Relaxed structures: CuZnCr4S8

One point defect at a time was put into CuZnCr4S8: S vacancy (next to 3 Cr and 1 Cu); Cr vacancy; Cu interstitial. The perfect cell has 28 atoms. Its lattice was held, and the atoms relaxed.

CuZnCr4S8 (I-4m2), spin-polarized, relaxed in r2SCAN:
{"group": "I-4m2", "cell": {"a": 7.016, "c": 9.923}, "sites": [["Cr", "8i", 0, 0.2529, 0.6265], ["Cu", "2a", 0, 0, 0], ["S", "8i", 0, 0.2311, 0.3845], ["S", "8i", 0, 0.265, 0.8674], ["Zn", "2c", 0, 0.5, 0.25]]}

A neutral S vacancy (next to 3 Cr and 1 Cu) in CuZnCr4S8 (I-4m2), 28-atom cell, spin-polarized, relaxed in r2SCAN:
27
Lattice="4.9613 0 4.9613 4.9613 0 -4.9613 0 9.9226 0" pbc="T T T"
Cr 3.697 6.214 -3.696
Cr 6.068 1.282 -1.264
S 6.291 3.63 -1.314
Cr 1.266 6.214 -1.264
S 3.651 6.257 -1.31
Cr 3.708 8.636 -1.253
S 3.751 1.141 -1.21
S 6.128 8.815 -1.151
Cu 4.968 4.957 0.007
Cu 0.322 9.608 0.322
S 6.094 1.157 1.133
Cr 3.697 1.282 1.107
S 8.774 3.795 1.102
S 1.144 6.105 1.144
Cr 6.205 8.668 1.244
S 3.81 8.815 1.167
S 3.647 3.63 1.33
Cr 1.254 3.717 1.254
S 6.274 6.284 1.313
S 8.588 8.592 1.333
S 1.359 1.326 1.359
Zn 7.386 2.558 2.424
Zn 2.451 7.456 2.451
S 6.294 8.592 3.627
Cr 3.68 3.867 3.68
S 6.064 3.795 3.812
S 3.816 6.17 3.816

A neutral S vacancy (next to 3 Cr and 1 Cu) in CuZnCr4S8 (I-4m2), 28-atom cell, spin-polarized, relaxed in PBEsol:
27
Lattice="4.8887 0 4.8887 4.8887 0 -4.8887 0 9.7774 0" pbc="T T T"
Cr 3.637 6.116 -3.637
Cr 6.028 1.28 -1.257
S 6.19 3.59 -1.302
Cr 1.252 6.116 -1.251
S 3.6 6.167 -1.288
S 3.723 1.117 -1.166
Cr 3.661 8.514 -1.227
S 6.037 8.693 -1.129
Cu 4.895 4.882 0.007
Cu 0.282 9.496 0.282
S 6 1.135 1.111
Cr 3.632 1.28 1.139
S 8.643 3.743 1.08
S 1.116 6.017 1.116
S 3.76 8.693 1.149
Cr 1.231 3.673 1.231
Cr 6.112 8.537 1.224
S 1.326 1.32 1.326
S 3.587 3.59 1.301
S 6.178 6.192 1.29
S 8.458 8.464 1.316
Zn 7.298 2.483 2.41
Zn 2.426 7.345 2.426
Cr 3.609 3.766 3.609
S 6.205 8.464 3.569
S 5.969 3.743 3.754
S 3.769 6.059 3.769

A neutral Cr vacancy in CuZnCr4S8 (I-4m2), 28-atom cell, spin-polarized, relaxed in r2SCAN:
27
Lattice="4.9613 0 4.9613 4.9613 0 -4.9613 0 9.9226 0" pbc="T T T"
Cr 3.764 6.165 -3.701
Cr 6.195 1.301 -1.303
S 3.663 6.269 -1.298
Cr 3.699 8.673 -1.262
S 3.785 1.176 -1.176
S 6.318 3.609 -1.194
Cr 1.261 6.165 -1.198
S 6.098 8.796 -1.147
Cu 0.011 0.015 0.011
Cu 4.985 4.932 0.024
S 6.078 1.128 1.117
S 8.738 3.834 1.111
S 1.135 6.176 1.135
S 3.814 8.796 1.136
Cr 3.659 1.301 1.234
Cr 6.208 8.666 1.247
S 1.341 1.191 1.341
S 6.303 6.288 1.341
S 8.597 8.596 1.314
S 3.767 3.609 1.356
Zn 7.39 2.527 2.428
Zn 2.471 7.469 2.471
S 3.634 1.317 3.634
S 6.275 8.596 3.636
Cr 3.698 3.717 3.698
S 6.072 3.834 3.777
S 3.812 6.111 3.812

A neutral Cr vacancy in CuZnCr4S8 (I-4m2), 28-atom cell, spin-polarized, relaxed in PBEsol:
27
Lattice="4.8887 0 4.8887 4.8887 0 -4.8887 0 9.7774 0" pbc="T T T"
Cr 3.727 6.056 -3.643
Cr 6.114 1.3 -1.304
S 3.608 6.161 -1.281
Cr 3.622 8.53 -1.267
S 3.733 1.154 -1.156
S 6.224 3.545 -1.174
Cr 1.245 6.056 -1.162
S 5.989 8.683 -1.108
Cu 4.931 4.875 0.042
Cu 0.004 9.772 0.004
S 5.978 1.11 1.089
S 8.642 3.785 1.077
S 1.116 6.126 1.116
S 3.781 8.683 1.101
Cr 3.585 1.3 1.226
Cr 6.138 8.547 1.249
S 1.331 1.153 1.331
S 3.715 3.545 1.335
S 6.229 6.2 1.34
S 8.47 8.456 1.281
Zn 7.271 2.518 2.382
Zn 2.441 7.399 2.441
S 3.583 1.288 3.583
Cr 3.607 3.642 3.607
S 6.169 8.456 3.581
S 5.966 3.785 3.753
S 3.755 6.001 3.755

A neutral Cu interstitial in CuZnCr4S8 (I-4m2), 28-atom cell, spin-polarized, relaxed in r2SCAN:
29
Lattice="4.9613 0 4.9613 4.9613 0 -4.9613 0 9.9226 0" pbc="T T T"
Cu 4.963 0.036 -4.926
S 3.787 3.849 -3.753
S 6.128 6.155 -3.779
Cr 3.707 6.265 -3.708
S 6.278 1.322 -3.598
Cr 6.126 3.655 -3.606
S 3.659 8.648 -3.618
Zn 2.472 2.471 -2.446
Zn 7.434 7.524 -2.443
S 8.62 1.347 -1.271
S 6.312 3.635 -1.283
S 3.784 6.383 -1.349
S 1.317 8.673 -1.291
Cr 6.233 1.268 -1.208
Cr 8.667 3.73 -1.18
Cr 3.71 8.744 -1.228
S 3.824 1.196 -1.1
S 1.165 3.839 -1.11
S 8.748 6.146 -1.135
S 6.111 8.822 -1.11
Cu 2.852 4.995 0.034
Cu 5.214 4.997 0.037
S 6.111 1.173 1.182
S 3.824 8.799 1.172
Cr 3.71 1.251 1.301
Cr 6.233 8.727 1.28
S 3.783 3.613 1.422
S 6.313 6.36 1.356
Cr 6.127 6.34 3.679

A neutral Cu interstitial in CuZnCr4S8 (I-4m2), 28-atom cell, spin-polarized, relaxed in PBEsol:
29
Lattice="4.8887 0 4.8887 4.8887 0 -4.8887 0 9.7774 0" pbc="T T T"
Cu 4.887 0.036 -4.853
S 3.743 3.8 -3.7
S 6.019 6.064 -3.723
S 3.605 8.522 -3.562
S 6.19 1.296 -3.549
Cr 6.049 3.594 -3.55
Zn 2.431 2.44 -2.413
Zn 7.32 7.408 -2.404
S 8.493 1.327 -1.255
S 6.228 3.583 -1.263
S 3.737 6.301 -1.339
S 1.302 8.553 -1.269
Cr 6.146 1.252 -1.2
Cr 8.539 3.674 -1.157
Cr 3.648 8.623 -1.214
S 3.776 1.18 -1.078
S 1.13 3.784 -1.095
S 8.632 6.049 -1.117
S 6.013 8.7 -1.082
Cu 2.79 4.922 0.033
Cu 5.13 4.925 0.036
S 3.776 8.669 1.149
S 6.013 1.148 1.153
Cr 8.54 6.175 1.229
Cr 3.648 1.226 1.285
S 6.229 6.266 1.335
Cr 6.146 8.597 1.271
S 3.736 3.548 1.411
Cr 6.049 6.255 3.621
